Relaxed point defects in Ba4ZrO6 (R-3c)

Each is one defect in a periodic cell, named by the atoms that it adds and removes. Nearby atoms may have rearranged, and its site needn't be the most stable one. Unless it was free, the lattice is the bulk crystal's, which may come from another functional.

V in place of one Zr atom (Ba24O36VZr5, charge +1), loosely relaxed in HSE06:
66
Lattice="5.2062 9.0174 0 10.4124 0 0 0 0 -12.9262" pbc="T T T"
V 10.409 0.001 -12.922
O 9.398 4.585 -12
O 12.153 5.844 -11.999
O 9.689 7.597 -12.005
Ba 5.21 3.013 -11.865
Ba 11.833 2.979 -11.865
Ba 7.075 6.298 -11.859
Ba 12.323 8.756 -11.855
O 1.565 0.148 -11.813
O 9.504 1.27 -11.819
O 4.558 7.59 -11.82
Zr 10.412 6.009 -10.768
O 6.296 1.65 -9.887
O 3.483 2.741 -9.885
O 5.833 4.629 -9.883
Ba 5.204 9.004 -9.725
Ba 9.011 9 -9.652
Ba 8.521 3.308 -9.647
Ba 13.7 5.733 -9.648
O 11.119 4.432 -9.52
O 8.694 6.19 -9.524
O 11.429 7.412 -9.524
Zr 5.207 3.006 -8.634
O 9.732 1.584 -7.723
O 14.586 7.63 -7.715
O 6.918 8.814 -7.721
Ba 7.102 0.264 -7.547
Ba 1.887 2.742 -7.538
Ba 6.633 6.012 -7.548
Ba 10.408 6.017 -7.523
O 4.55 1.404 -7.405
O 6.923 3.234 -7.4
O 4.152 4.373 -7.398
Zr 0 0 -6.461
O 11.466 4.645 -5.529
O 8.694 5.782 -5.525
O 11.065 7.612 -5.522
Ba 5.207 2.998 -5.406
Ba 8.988 3.006 -5.379
Ba 13.731 6.278 -5.379
Ba 8.51 8.753 -5.379
O 8.698 0.203 -5.209
O 1.033 1.388 -5.21
O 5.886 7.43 -5.206
Zr 10.409 6.01 -4.291
O 4.192 1.603 -3.401
O 6.924 2.826 -3.403
O 4.503 4.581 -3.405
Ba 6.611 0.014 -3.276
Ba 1.92 3.288 -3.278
Ba 7.094 5.72 -3.272
Ba 10.413 0.005 -3.207
O 9.783 4.386 -3.042
O 12.134 6.275 -3.043
O 9.327 7.368 -3.038
Zr 5.208 3.003 -2.154
Ba 3.29 0.257 -1.066
O 11.061 1.42 -1.104
Ba 8.537 2.727 -1.068
Ba 3.785 6.039 -1.066
Ba 10.415 6 -1.062
O 6.117 7.743 -1.111
O 14.061 8.867 -1.106
O 5.932 1.415 -0.919
O 3.468 3.171 -0.923
O 6.221 4.431 -0.925

V in place of one Zr atom (Ba24O36VZr5, atomic moments summing to 0.9 μB), loosely relaxed in HSE06:
66
Lattice="5.2062 9.0174 0 10.4124 0 0 0 0 -12.9262" pbc="T T T"
O 9.389 4.589 -11.991
O 12.135 5.821 -12.006
O 9.71 7.588 -12.006
Ba 11.829 2.942 -11.884
Ba 5.219 3.02 -11.861
Ba 7.064 6.327 -11.856
Ba 12.355 8.749 -11.885
O 9.473 1.289 -11.826
O 4.533 7.501 -11.761
O 1.656 0.176 -11.749
Zr 10.416 6.004 -10.768
O 6.293 1.649 -9.879
O 3.497 2.766 -9.877
O 5.86 4.62 -9.865
Ba 5.204 9.01 -9.763
Ba 8.529 3.293 -9.664
Ba 13.717 5.744 -9.686
Ba 8.987 9.012 -9.696
O 11.104 4.423 -9.508
O 8.697 6.202 -9.513
O 11.445 7.401 -9.523
Zr 5.208 3.004 -8.628
O 9.729 1.587 -7.717
O 14.582 7.627 -7.709
O 6.92 8.811 -7.717
Ba 7.109 0.261 -7.553
Ba 1.879 2.739 -7.552
Ba 6.631 6.017 -7.544
Ba 10.415 6.022 -7.528
O 4.545 1.403 -7.398
O 6.927 3.227 -7.387
O 4.158 4.376 -7.386
Zr 0 -0.001 -6.463
O 11.461 4.641 -5.539
O 8.691 5.789 -5.538
O 11.073 7.614 -5.528
Ba 5.203 2.993 -5.398
Ba 8.989 2.999 -5.383
Ba 13.738 6.279 -5.372
Ba 8.51 8.755 -5.373
O 8.698 0.206 -5.209
O 1.037 1.389 -5.216
O 5.89 7.429 -5.209
Zr 10.41 6.012 -4.297
O 4.174 1.614 -3.403
O 6.922 2.814 -3.413
O 4.515 4.593 -3.418
Ba 7.089 5.725 -3.259
Ba 6.632 0.003 -3.231
Ba 10.413 0.005 -3.162
Ba 1.902 3.273 -3.24
O 9.758 4.396 -3.06
O 12.122 6.251 -3.047
O 9.326 7.368 -3.046
Zr 5.203 3.012 -2.158
O 11.085 1.515 -1.165
O 13.963 8.84 -1.175
Ba 8.554 2.69 -1.07
Ba 10.399 5.995 -1.064
O 6.146 7.727 -1.1
Ba 3.262 0.269 -1.039
Ba 3.791 6.074 -1.043
O 5.909 1.427 -0.92
O 3.484 3.196 -0.92
O 6.231 4.426 -0.935
V -0.001 0 0.001

V in place of one Zr atom (Ba24O36VZr5, charge -1, atomic moments summing to 1.8 μB), relaxed in HSE06:
66
Lattice="5.2062 9.0174 0 10.4124 0 0 0 0 -12.9262" pbc="T T T"
O 9.386 4.607 -11.999
O 12.13 5.808 -12.009
O 9.733 7.583 -12.018
Ba 11.816 2.917 -11.883
Ba 5.209 3.029 -11.853
Ba 7.055 6.366 -11.881
Ba 12.367 8.757 -11.889
O 1.756 0.2 -11.67
O 9.4 1.355 -11.733
O 4.514 7.447 -11.717
Zr 10.415 6.003 -10.775
O 6.264 1.645 -9.866
O 3.497 2.792 -9.856
O 5.869 4.612 -9.85
Ba 5.213 9.01 -9.788
Ba 3.776 0.001 -9.719
Ba 8.531 3.27 -9.707
Ba 13.723 5.754 -9.708
O 11.092 4.417 -9.507
O 8.699 6.219 -9.517
O 11.458 7.394 -9.52
Zr 5.208 3.009 -8.615
O 9.732 1.59 -7.714
O 14.581 7.624 -7.703
O 6.928 8.809 -7.702
Ba 7.11 0.258 -7.558
Ba 1.875 2.74 -7.554
Ba 6.637 6.019 -7.55
Ba 10.409 6.019 -7.539
O 4.538 1.409 -7.379
O 6.932 3.22 -7.376
O 4.164 4.385 -7.368
Zr 0 0 -6.463
O 11.455 4.632 -5.556
O 8.686 5.796 -5.548
O 11.08 7.608 -5.547
Ba 5.208 2.995 -5.386
Ba 8.984 2.996 -5.378
Ba 13.742 6.279 -5.369
Ba 8.508 8.758 -5.368
O 8.691 0.209 -5.225
O 1.038 1.391 -5.221
O 5.887 7.426 -5.213
Zr 10.41 6.009 -4.309
O 4.161 1.621 -3.406
O 6.921 2.796 -3.409
O 4.527 4.598 -3.42
Ba 1.896 3.263 -3.218
Ba 7.085 5.749 -3.217
Ba 11.845 9.014 -3.209
Ba 10.403 0.004 -3.138
O 9.748 4.405 -3.075
O 12.121 6.225 -3.067
O 9.355 7.372 -3.058
Zr 5.203 3.013 -2.151
O 13.862 8.817 -1.253
O 11.104 1.569 -1.209
O 6.22 7.66 -1.194
Ba 10.409 5.986 -1.073
Ba 3.249 0.263 -1.034
Ba 8.562 2.651 -1.045
Ba 3.806 6.1 -1.046
O 5.885 1.432 -0.909
O 3.489 3.21 -0.917
O 6.234 4.408 -0.927
V 10.411 0 0

V in place of one Zr atom (Ba24O36VZr5, charge -2, atomic moments summing to 2.6 μB), relaxed in HSE06:
66
Lattice="5.2062 9.0174 0 10.4124 0 0 0 0 -12.9262" pbc="T T T"
O 9.371 4.638 -12.019
O 12.115 5.793 -12.022
O 9.747 7.593 -12.026
Ba 11.785 2.902 -11.9
Ba 7.04 6.379 -11.896
Ba 12.413 8.754 -11.893
Ba 5.204 3.013 -11.838
O 1.817 0.229 -11.619
O 9.307 1.456 -11.616
O 4.497 7.326 -11.622
Zr 10.412 6.01 -10.794
O 6.227 1.624 -9.837
O 3.493 2.812 -9.831
O 5.891 4.583 -9.831
Ba 5.205 9.008 -9.814
Ba 3.776 0.003 -9.727
Ba 8.525 3.262 -9.723
Ba 13.732 5.752 -9.726
O 11.074 4.412 -9.522
O 8.695 6.239 -9.527
O 11.469 7.387 -9.527
Zr 5.206 3.005 -8.598
O 9.732 1.59 -7.706
O 14.578 7.625 -7.698
O 6.926 8.81 -7.701
Ba 7.11 0.254 -7.558
Ba 1.868 2.742 -7.555
Ba 6.641 6.024 -7.557
Ba 10.407 6.018 -7.56
O 4.522 1.413 -7.351
O 6.929 3.207 -7.348
O 4.172 4.391 -7.344
Zr 0 -0.001 -6.463
O 11.446 4.626 -5.582
O 8.688 5.809 -5.575
O 11.096 7.604 -5.576
Ba 5.208 2.996 -5.365
Ba 8.98 2.992 -5.371
Ba 13.75 6.275 -5.366
Ba 8.51 8.764 -5.37
O 8.693 0.206 -5.226
O 1.041 1.389 -5.225
O 5.888 7.425 -5.221
Zr 10.412 6.012 -4.328
O 4.149 1.627 -3.397
O 6.924 2.777 -3.399
O 4.545 4.603 -3.405
Ba 1.888 3.268 -3.201
Ba 7.091 5.755 -3.198
Ba 11.845 9.013 -3.201
Ba 10.409 0.004 -3.112
O 9.727 4.433 -3.096
O 12.124 6.205 -3.093
O 9.391 7.393 -3.089
Zr 5.207 3.006 -2.132
O 11.122 1.69 -1.306
O 6.312 7.562 -1.309
O 13.799 8.788 -1.305
Ba 10.413 6.001 -1.087
Ba 3.206 0.263 -1.028
Ba 8.58 2.639 -1.03
Ba 3.835 6.115 -1.03
O 5.873 1.423 -0.901
O 3.505 3.223 -0.905
O 6.248 4.377 -0.905
V 0 0 0

V in place of one Zr atom (Ba24O36VZr5, charge -3, atomic moments summing to 1.3 μB), relaxed in HSE06:
66
Lattice="5.2062 9.0174 0 10.4124 0 0 0 0 -12.9262" pbc="T T T"
V 15.61 9.014 -12.921
O 9.365 4.637 -12.033
O 12.109 5.783 -12.044
O 9.739 7.583 -12.036
Ba 11.795 2.898 -11.892
Ba 7.033 6.361 -11.905
Ba 12.398 8.755 -11.891
Ba 5.207 3.005 -11.833
O 1.8 0.225 -11.629
O 9.294 1.439 -11.609
O 4.504 7.321 -11.628
Zr 10.412 6.002 -10.804
O 6.21 1.588 -9.868
O 3.477 2.793 -9.861
O 5.898 4.57 -9.829
Ba 5.205 8.996 -9.805
Ba 8.514 3.255 -9.721
Ba 3.336 5.738 -9.733
Ba 8.964 9.01 -9.725
O 11.496 7.373 -9.554
O 11.075 4.405 -9.536
O 8.722 6.232 -9.531
Zr 5.201 2.979 -8.595
O 9.73 1.615 -7.706
O 14.583 7.635 -7.661
O 6.923 8.848 -7.687
Ba 7.125 0.254 -7.555
Ba 1.868 2.744 -7.565
Ba 10.441 6.041 -7.578
Ba 6.603 6.003 -7.469
O 4.525 1.38 -7.396
O 6.931 3.144 -7.402
O 4.133 4.362 -7.39
Zr 10.423 0.039 -6.441
O 11.476 4.646 -5.598
O 8.756 5.882 -5.618
O 11.146 7.624 -5.591
Ba 5.198 2.991 -5.365
Ba 8.915 3.027 -5.384
Ba 13.815 6.252 -5.351
Ba 8.526 8.799 -5.373
O 8.694 0.25 -5.212
O 1.048 1.442 -5.217
O 5.914 7.518 -5.182
Zr 10.441 6.037 -4.355
O 4.112 1.626 -3.335
O 6.91 2.724 -3.346
O 4.5 4.584 -3.329
Ba 7.084 5.716 -3.28
Ba 12.296 3.274 -3.198
Ba 11.862 9.015 -3.187
Ba 10.415 0.03 -3.095
O 9.723 4.447 -3.137
O 12.142 6.205 -3.094
O 9.429 7.415 -3.115
Zr 5.188 2.992 -2.124
O 11.102 1.699 -1.28
O 6.3 7.573 -1.307
O 13.806 8.785 -1.288
Ba 10.396 6 -1.11
Ba 3.21 0.25 -1.032
Ba 8.557 2.65 -1.014
Ba 3.826 6.102 -1.04
O 5.861 1.394 -0.867
O 3.485 3.204 -0.856
O 6.244 4.371 -0.891

Ce in place of one Ba atom (Ba23CeO36Zr6, charge +2), relaxed in r2SCAN:
66
Lattice="5.2062 9.0174 0 10.4124 0 0 0 0 -12.9262" pbc="T T T"
Zr 0.002 0.001 -12.879
O 9.392 4.585 -12.023
O 12.161 5.84 -12.024
O 9.693 7.609 -12.027
Ba 5.208 3.01 -11.859
Ba 11.88 3.04 -11.793
Ba 7.111 6.229 -11.795
Ba 12.253 8.768 -11.793
O 1.596 0.183 -11.35
O 9.464 1.285 -11.343
O 4.573 7.549 -11.344
Zr 10.416 6.012 -10.766
O 6.226 1.615 -9.869
O 3.492 2.823 -9.866
O 5.907 4.585 -9.866
Ba 3.779 0.004 -9.701
Ba 8.528 3.269 -9.697
Ba 13.73 5.749 -9.699
Ce 5.212 9.015 -9.699
O 11.112 4.435 -9.53
O 8.7 6.195 -9.531
O 11.433 7.406 -9.531
Zr 5.209 3.006 -8.632
O 9.78 1.468 -8.055
O 6.8 8.834 -8.05
O 14.668 7.73 -8.05
Ba 7.051 0.252 -7.608
Ba 1.902 2.792 -7.601
Ba 6.675 5.975 -7.602
Ba 10.414 6.015 -7.538
O 4.485 1.408 -7.374
O 6.955 3.179 -7.372
O 4.188 4.43 -7.373
Zr 0.003 0 -6.519
O 11.459 4.625 -5.535
O 8.689 5.802 -5.532
O 11.094 7.613 -5.532
O 8.725 0.185 -5.351
O 1.008 1.373 -5.35
Ba 5.209 3.004 -5.404
Ba 8.955 3.038 -5.387
Ba 13.724 6.232 -5.385
Ba 8.564 8.764 -5.385
O 5.894 7.461 -5.35
Zr 10.415 6.012 -4.303
O 4.158 1.593 -3.408
O 6.955 2.8 -3.409
O 4.514 4.621 -3.41
Ba 10.412 0.004 -3.235
Ba 1.899 3.279 -3.236
Ba 7.1 5.743 -3.234
Ba 11.836 9.015 -3.234
O 9.72 4.396 -3.063
O 12.165 6.217 -3.062
O 9.365 7.421 -3.06
Zr 5.209 3.005 -2.167
Ba 3.361 0.25 -1.085
O 11.1 1.556 -1.122
Ba 8.514 2.784 -1.085
Ba 3.752 5.984 -1.084
Ba 10.415 6.007 -1.067
O 6.213 7.647 -1.121
O 13.927 8.832 -1.119
O 5.888 1.407 -0.935
O 3.485 3.217 -0.938
O 6.255 4.396 -0.939

Ce in place of one Ba atom (Ba23CeO36Zr6, atomic moments summing to 1.3 μB), loosely relaxed in r2SCAN:
66
Lattice="5.2062 9.0174 0 10.4124 0 0 0 0 -12.9262" pbc="T T T"
Zr 10.419 0.014 -12.891
O 9.379 4.598 -12.014
O 12.141 5.833 -12.022
O 9.7 7.608 -12.016
Ba 5.199 3.023 -11.867
Ba 11.875 3.023 -11.803
Ba 7.089 6.26 -11.802
Ba 12.293 8.766 -11.806
O 1.659 0.186 -11.454
O 4.539 7.517 -11.454
O 9.445 1.351 -11.447
Zr 10.415 6.012 -10.767
O 6.234 1.618 -9.88
O 3.493 2.815 -9.871
O 5.9 4.588 -9.871
Ce 0.009 0.007 -9.698
Ba 3.767 0.004 -9.699
Ba 8.534 3.261 -9.699
Ba 3.327 5.762 -9.7
O 11.106 4.432 -9.524
O 8.701 6.205 -9.52
O 11.44 7.404 -9.527
Zr 5.21 3.005 -8.631
O 9.746 1.526 -7.945
O 14.653 7.686 -7.939
O 6.862 8.856 -7.948
Ba 7.088 0.246 -7.598
Ba 1.89 2.779 -7.593
Ba 6.654 6.006 -7.591
Ba 10.427 6.018 -7.53
O 4.506 1.403 -7.386
O 6.951 3.184 -7.382
O 4.194 4.411 -7.373
Zr 0.01 0.013 -6.504
O 8.678 5.806 -5.55
O 11.433 4.611 -5.534
O 11.093 7.605 -5.528
O 1.043 1.399 -5.354
Ba 5.211 2.985 -5.403
Ba 8.953 3.019 -5.393
Ba 8.551 8.77 -5.394
O 8.708 0.224 -5.343
Ba 13.745 6.281 -5.318
O 5.925 7.457 -5.348
Zr 10.396 6.001 -4.303
O 4.169 1.573 -3.41
O 6.956 2.78 -3.408
O 4.508 4.549 -3.425
Ba 0.011 0.021 -3.235
Ba 1.871 3.234 -3.236
Ba 7.049 5.759 -3.249
Ba 11.888 8.982 -3.22
O 9.697 4.396 -3.061
O 9.347 7.409 -3.065
O 12.104 6.173 -3.047
Zr 5.21 2.982 -2.17
Ba 3.777 6.024 -1.151
Ba 3.345 0.246 -1.082
O 11.102 1.598 -1.116
Ba 8.53 2.774 -1.076
Ba 10.403 6.004 -1.067
O 6.253 7.649 -1.128
O 13.909 8.857 -1.121
O 5.901 1.4 -0.919
O 3.487 3.186 -0.94
O 6.252 4.389 -0.942

Ce in place of one Ba atom (Ba23CeO36Zr6, charge +1, atomic moments summing to 0.9 μB), relaxed in r2SCAN:
66
Lattice="5.2062 9.0174 0 10.4124 0 0 0 0 -12.9262" pbc="T T T"
Zr 0.009 -0.001 -12.883
O 9.397 4.595 -12.023
O 12.161 5.832 -12.022
O 9.71 7.606 -12.026
Ba 5.212 3.01 -11.853
Ba 11.874 3.016 -11.795
Ba 7.102 6.246 -11.794
Ba 12.286 8.771 -11.795
O 1.652 0.163 -11.467
O 9.463 1.335 -11.46
O 4.541 7.517 -11.461
Zr 10.422 6.012 -10.767
O 6.235 1.617 -9.867
O 3.498 2.818 -9.864
O 5.909 4.586 -9.866
Ba 3.774 0.002 -9.698
Ba 8.542 3.258 -9.699
Ba 3.333 5.762 -9.698
Ce 5.219 9.015 -9.693
O 11.115 4.434 -9.525
O 8.708 6.202 -9.528
O 11.444 7.404 -9.528
Zr 5.215 3.007 -8.627
O 9.751 1.498 -7.936
O 14.666 7.684 -7.932
O 6.85 8.848 -7.933
Ba 7.08 0.25 -7.598
Ba 1.895 2.772 -7.596
Ba 6.672 5.997 -7.598
Ba 10.419 6.018 -7.538
O 4.502 1.411 -7.372
O 6.957 3.185 -7.371
O 4.192 4.422 -7.37
Zr 0.01 -0.001 -6.501
O 11.461 4.624 -5.538
O 8.694 5.806 -5.535
O 11.102 7.609 -5.534
Ba 5.216 3.002 -5.399
Ba 8.968 3.025 -5.395
Ba 13.738 6.248 -5.395
Ba 8.556 8.764 -5.398
O 8.721 0.188 -5.304
O 1.022 1.382 -5.302
O 5.904 7.451 -5.3
Zr 10.42 6.012 -4.304
O 4.167 1.596 -3.406
O 6.956 2.802 -3.406
O 4.52 4.616 -3.409
Ba 0.004 0.004 -3.231
Ba 1.897 3.267 -3.232
Ba 7.097 5.754 -3.231
Ba 11.854 9.015 -3.231
O 9.727 4.401 -3.061
O 12.166 6.216 -3.061
O 9.374 7.417 -3.058
Zr 5.214 3.006 -2.162
O 11.111 1.563 -1.165
O 6.223 7.636 -1.167
O 13.923 8.832 -1.162
Ba 3.351 0.249 -1.07
Ba 8.529 2.77 -1.07
Ba 3.763 6 -1.07
Ba 10.424 6.007 -1.069
O 5.895 1.411 -0.927
O 3.492 3.215 -0.93
O 6.256 4.397 -0.93

Ce in place of one Ba atom (Ba23CeO36Zr6, charge +2), loosely relaxed in HSE06:
66
Lattice="5.2062 9.0174 0 10.4124 0 0 0 0 -12.9262" pbc="T T T"
Zr 0.002 0 -12.871
O 9.399 4.592 -12.025
O 12.151 5.842 -12.024
O 9.694 7.599 -12.029
Ba 5.208 3.012 -11.858
Ba 11.874 3.047 -11.784
Ba 7.119 6.229 -11.783
Ba 12.248 8.762 -11.787
O 1.586 0.191 -11.337
O 9.461 1.27 -11.328
O 4.585 7.553 -11.332
Zr 10.415 6.013 -10.762
O 6.22 1.621 -9.87
O 3.499 2.825 -9.867
O 5.904 4.576 -9.866
Ba 3.777 0.004 -9.699
Ba 8.528 3.27 -9.7
Ba 13.73 5.749 -9.697
Ce 5.214 9.013 -9.698
O 11.11 4.444 -9.529
O 8.708 6.195 -9.531
O 11.427 7.402 -9.533
Zr 5.208 3.006 -8.636
O 9.791 1.462 -8.067
O 14.665 7.744 -8.061
O 6.789 8.826 -8.061
Ba 7.047 0.259 -7.614
Ba 1.91 2.792 -7.612
Ba 6.668 5.968 -7.612
Ba 10.414 6.018 -7.54
O 4.488 1.417 -7.373
O 6.947 3.175 -7.373
O 4.195 4.423 -7.37
Zr 0.003 0 -6.524
O 11.459 4.635 -5.529
O 8.697 5.797 -5.525
O 11.087 7.607 -5.523
O 8.735 0.19 -5.358
O 1.009 1.364 -5.359
Ba 5.213 3.002 -5.407
Ba 8.959 3.042 -5.383
Ba 13.72 6.236 -5.384
O 5.887 7.469 -5.355
Ba 8.567 8.757 -5.383
Zr 10.415 6.011 -4.301
O 4.156 1.601 -3.407
O 6.949 2.794 -3.407
O 4.521 4.616 -3.411
Ba 10.411 0.007 -3.235
Ba 1.907 3.294 -3.235
Ba 7.108 5.727 -3.236
Ba 11.816 9.014 -3.234
O 9.728 4.399 -3.065
O 12.159 6.221 -3.065
O 9.364 7.411 -3.06
Zr 5.209 3.005 -2.17
Ba 3.365 0.257 -1.088
O 11.092 1.549 -1.111
Ba 8.509 2.781 -1.087
Ba 3.755 5.98 -1.087
Ba 10.418 6.006 -1.064
O 6.211 7.657 -1.114
O 13.937 8.828 -1.11
O 5.881 1.414 -0.942
O 3.493 3.221 -0.947
O 6.254 4.387 -0.948

Ce in place of one Ba atom (Ba23CeO36Zr6, charge +1, atomic moments summing to 0.9 μB), relaxed in HSE06:
66
Lattice="5.2062 9.0174 0 10.4124 0 0 0 0 -12.9262" pbc="T T T"
Zr 0.009 0.001 -12.871
O 9.397 4.604 -12.022
O 12.152 5.826 -12.021
O 9.718 7.6 -12.025
Ba 5.214 3.01 -11.851
Ba 11.866 3.022 -11.8
Ba 7.114 6.251 -11.802
Ba 12.28 8.764 -11.802
O 1.652 0.176 -11.461
O 9.451 1.33 -11.454
O 4.55 7.51 -11.458
Zr 10.422 6.012 -10.77
O 6.236 1.621 -9.862
O 3.5 2.815 -9.858
O 5.905 4.584 -9.859
Ba 3.776 0.002 -9.696
Ba 8.542 3.26 -9.696
Ba 3.329 5.758 -9.694
Ce 5.215 9.015 -9.701
O 11.112 4.436 -9.529
O 8.711 6.202 -9.533
O 11.443 7.402 -9.533
Zr 5.214 3.006 -8.623
O 9.759 1.509 -7.942
O 14.65 7.687 -7.936
O 6.852 8.836 -7.939
Ba 7.079 0.26 -7.591
Ba 1.902 2.771 -7.588
Ba 6.663 5.99 -7.588
Ba 10.42 6.018 -7.54
O 4.511 1.415 -7.37
O 6.947 3.19 -7.37
O 4.193 4.41 -7.366
Zr 0.008 0.001 -6.522
O 11.463 4.635 -5.54
O 8.704 5.799 -5.535
O 11.093 7.606 -5.535
Ba 5.217 3.001 -5.397
Ba 8.984 3.026 -5.395
Ba 13.733 6.258 -5.392
Ba 8.547 8.751 -5.394
O 8.724 0.196 -5.318
O 1.026 1.376 -5.317
O 5.895 7.453 -5.315
Zr 10.422 6.012 -4.304
O 4.167 1.607 -3.405
O 6.948 2.794 -3.405
O 4.532 4.609 -3.409
Ba 0.005 0.004 -3.233
Ba 1.909 3.283 -3.234
Ba 7.105 5.741 -3.232
Ba 11.836 9.013 -3.231
O 9.738 4.405 -3.062
O 12.157 6.221 -3.062
O 9.374 7.404 -3.058
Zr 5.215 3.006 -2.162
O 11.103 1.567 -1.153
O 6.228 7.644 -1.155
Ba 3.347 0.26 -1.072
Ba 8.52 2.759 -1.071
Ba 3.779 5.999 -1.074
Ba 10.424 6.007 -1.069
O 13.926 8.827 -1.15
O 5.887 1.415 -0.926
O 3.5 3.22 -0.93
O 6.259 4.387 -0.931

Ce in place of one Ba atom (Ba23CeO36Zr6, atomic moments summing to 1.3 μB), relaxed in HSE06:
66
Lattice="5.2062 9.0174 0 10.4124 0 0 0 0 -12.9262" pbc="T T T"
Zr 10.415 0.023 -12.873
O 9.374 4.612 -11.999
O 12.118 5.842 -12.017
O 9.698 7.603 -12.015
Ba 5.208 3.034 -11.874
Ba 11.871 3.033 -11.801
Ba 7.096 6.27 -11.791
Ba 12.286 8.763 -11.807
O 1.655 0.207 -11.443
O 9.442 1.346 -11.43
O 4.556 7.52 -11.445
Zr 10.414 6.023 -10.757
O 6.237 1.632 -9.888
O 3.506 2.827 -9.876
O 5.902 4.591 -9.874
Ce 0.013 0.014 -9.707
Ba 3.767 0.013 -9.698
Ba 8.543 3.265 -9.697
Ba 13.745 5.775 -9.696
O 11.111 4.451 -9.518
O 8.71 6.215 -9.509
O 11.44 7.409 -9.522
Zr 5.218 3.011 -8.638
O 9.773 1.534 -7.957
O 14.647 7.704 -7.952
O 6.861 8.845 -7.966
Ba 7.096 0.259 -7.604
Ba 1.902 2.784 -7.591
Ba 6.653 5.999 -7.588
Ba 10.434 6.028 -7.523
O 4.519 1.403 -7.399
O 6.948 3.18 -7.384
O 4.212 4.396 -7.376
Zr 0.022 0.013 -6.528
O 8.68 5.792 -5.551
O 11.421 4.616 -5.53
O 11.086 7.597 -5.501
O 8.731 0.233 -5.357
O 1.057 1.387 -5.372
Ba 5.208 2.962 -5.412
Ba 8.962 3.014 -5.399
O 5.934 7.47 -5.367
Ba 8.545 8.75 -5.381
Ba 13.744 6.298 -5.301
Zr 10.386 5.983 -4.29
O 4.157 1.559 -3.408
O 6.934 2.75 -3.416
O 4.496 4.513 -3.439
Ba 7.039 5.763 -3.258
Ba 0.021 0.029 -3.238
Ba 1.879 3.247 -3.237
Ba 11.886 8.974 -3.213
O 9.692 4.381 -3.062
O 9.334 7.377 -3.053
O 12.083 6.145 -3.036
Zr 5.198 2.965 -2.18
Ba 3.795 6.032 -1.171
Ba 3.337 0.246 -1.075
O 11.086 1.604 -1.1
Ba 8.51 2.761 -1.087
Ba 10.386 5.988 -1.06
O 6.251 7.673 -1.112
O 13.917 8.872 -1.105
O 6.245 4.382 -0.971
O 5.885 1.394 -0.917
O 3.496 3.178 -0.943
